Relaxed point defects in CrN32Mg3In28 (P3m1)

Each is one defect in a periodic cell, named by the atoms that it adds and removes. Nearby atoms may have rearranged, and its site needn't be the most stable one. Unless it was free, the lattice is the bulk crystal's, which may come from another functional.

One interstitial Cu atom (Cr2CuIn56Mg6N64, net moment 0.8 μB), relaxed in r2SCAN with the lattice free:
129
Lattice="0.0158 -0.0313 -11.3782 14.094 0.0003 -0.0195 -21.1571 -12.1813 11.3739" pbc="T T T"
In 7.005 -0.033 -11.369
N 3.447 -0.05 -9.205
N 7.045 -0.035 -9.204
N 10.655 -0.047 -9.027
Mg 1.734 -1.01 -8.615
Mg -1.663 -1.009 -8.547
In 5.23 -1.024 -8.544
In 8.815 -1.047 -8.504
N 0.077 -4.125 -6.452
N 1.526 -0.874 -6.456
N -3.566 -4.118 -6.433
N 7.041 -4.085 -6.389
N 3.486 -4.047 -6.388
N 5.232 -1.014 -6.369
N 8.832 -1.03 -6.333
N -1.481 -0.922 -6.226
In -1.732 -3.216 -5.875
In 3.538 -6.112 -5.712
In -5.288 -3.084 -5.66
In 5.272 -3.062 -5.699
In 1.726 -2.986 -5.688
In 3.442 -0.017 -5.655
In 7.021 -0.019 -5.668
Mg -1.513 -1.137 -4.014
N -1.737 -3.098 -3.712
N -7.048 -6.113 -3.536
N -3.549 -6.109 -3.533
N 0.007 -6.11 -3.54
N 3.542 -6.105 -3.545
N 5.282 -3.055 -3.54
N 8.819 -3.054 -3.523
N 1.738 -2.948 -3.531
N 10.747 -0.075 -3.517
N 3.437 -0.048 -3.501
N 7.065 -0.023 -3.503
In -8.791 -7.178 -2.859
In -5.306 -7.19 -2.871
In -1.772 -7.133 -2.876
In 7.041 -4.081 -2.864
In -3.463 -4.038 -2.88
In -0.002 -4.033 -2.897
In 3.477 -4.036 -2.887
Mg 1.695 -0.98 -2.912
In 5.232 -1.012 -2.859
In -12.32 -7.128 -2.847
In 8.862 -1.017 -2.846
Cu 11.744 -0.425 -1.95
N -14.117 -10.172 -0.671
N -10.584 -10.185 -0.664
N -3.564 -10.184 -0.716
N -8.812 -7.176 -0.685
N -5.319 -7.169 -0.699
N -1.781 -7.119 -0.713
N 1.754 -7.105 -0.705
N 7.027 -4.066 -0.7
N -3.491 -4.015 -0.696
N -0.033 -4.023 -0.721
N 3.465 -4.025 -0.712
N 5.198 -1 -0.687
N 8.82 -0.978 -0.661
N 1.42 -0.825 -0.662
N -7.067 -10.521 -0.644
N 12.581 -0.822 -0.383
In -17.715 -12.197 0.03
Cr -7.047 -12.176 0.026
In -8.805 -9.211 0.043
In -5.316 -9.205 0.021
In -1.8 -9.157 -0.012
In -12.357 -9.136 0.01
In -7.062 -6.113 0.001
In -3.548 -6.099 -0.038
In -0.019 -6.082 -0.041
In 3.522 -6.087 -0.02
In 1.705 -2.982 -0.002
In 5.255 -3.045 -0.009
In 8.796 -3.043 -0.026
In -1.742 -3.012 0.081
In -10.673 -12.132 0.248
N -6.996 -12.173 1.727
N -3.555 -6.102 2.125
N -0.013 -6.093 2.119
N 3.528 -6.084 2.146
N 5.268 -3.035 2.149
N 8.785 -3.031 2.132
N 1.75 -2.941 2.138
N -12.331 -9.16 2.173
N -8.745 -9.202 2.182
N -5.365 -9.2 2.156
N -1.797 -9.161 2.151
N -7.059 -6.098 2.158
N -1.759 -2.954 2.237
Mg -7.044 -10.216 2.74
In -14.114 -10.17 2.847
In -3.587 -10.195 2.821
In -8.806 -7.158 2.834
In -5.31 -7.168 2.818
In -1.781 -7.111 2.816
In 1.754 -7.106 2.817
In -3.531 -4.052 2.783
In 7.026 -4.063 2.823
In 0.028 -4.035 2.773
In 3.474 -4.022 2.815
In -10.536 -10.137 2.877
N -7.051 -10.465 4.89
N -14.105 -10.167 5.013
N -3.562 -10.172 4.988
N -10.554 -10.139 5.04
N -8.81 -7.166 5.009
N -5.329 -7.179 4.993
N -12.328 -7.12 5
N -1.778 -7.107 4.984
In -10.55 -12.174 5.598
Cr -6.968 -12.131 5.561
In -8.754 -9.202 5.732
In -5.336 -9.216 5.714
In -1.794 -9.154 5.669
In -12.345 -9.143 5.707
In -7.063 -6.101 5.685
In -3.567 -6.13 5.681
In 0.003 -6.109 5.676
N -20.981 -12.12 7.298
N -1.798 -9.15 7.832
N -12.33 -9.158 7.87
N -8.729 -9.203 7.886
N -5.392 -9.201 7.865
Mg -7.056 -10.267 8.453
In -14.122 -10.156 8.545
In -3.591 -10.182 8.494
In -10.536 -10.142 8.525
